Relaxed surfaces of Cu2Ge2O3Ba3 (I4/mmm)

Miller indices refer to the conventional cell with roughly a = 4.0 Å, c = 23.4 Å. A slab's termination, or an adsorbate's site, needn't be the most stable one. Unless it was free, the lattice is the bulk crystal's, which may come from another functional.

A (001) slab with BaO beyond the crystal's formula (Ba4Cu2Ge2O4), relaxed in r2SCAN+rVV10:
12
Lattice="4.0407 0 0 0 4.0407 0 0 0 27.3514" pbc="T T F"
Ba 0 0 7.93
O 2.02 2.02 8.101
O 0 0 10.483
Ba 2.02 2.02 10.684
Ge 0 0 12.415
Cu 2.02 0 13.676
Cu 0 2.02 13.676
Ge 2.02 2.02 14.936
Ba 0 0 16.667
O 2.02 2.02 16.868
O 0 0 19.251
Ba 2.02 2.02 19.421

A (001) slab with Ba2Cu2Ge2O2 beyond the crystal's formula (Ba5Cu4Ge4O5), relaxed in r2SCAN+rVV10:
18
Lattice="4.0407 0 0 0 4.0407 0 0 0 33.7044" pbc="T T F"
O 0 0 7.929
Ba 2.02 2.02 8.125
Ge 0 0 9.822
Cu 2.02 0 11.085
Cu 0 2.02 11.085
Ge 2.02 2.02 12.342
Ba 0 0 14.09
O 2.02 2.02 14.255
O 0 0 16.852
Ba 2.02 2.02 16.852
O 2.02 2.02 19.449
Ba 0 0 19.614
Ge 2.02 2.02 21.362
Cu 2.02 0 22.62
Cu 0 2.02 22.62
Ge 0 0 23.882
Ba 2.02 2.02 25.579
O 0 0 25.775

A (001) slab with Ba3O3 beyond the crystal's formula (Ba6Cu2Ge2O6), relaxed in r2SCAN+rVV10:
16
Lattice="4.0407 0 0 0 4.0407 0 0 0 32.8804" pbc="T T F"
Ba 0 0 7.997
O 2.02 2.02 8.109
O 0 0 10.575
Ba 2.02 2.02 10.633
O 2.02 2.02 13.277
Ba 0 0 13.429
Ge 2.02 2.02 15.186
Cu 2.02 0 16.44
Cu 0 2.02 16.44
Ge 0 0 17.695
Ba 2.02 2.02 19.451
O 0 0 19.603
Ba 0 0 22.247
O 2.02 2.02 22.305
O 0 0 24.771
Ba 2.02 2.02 24.883
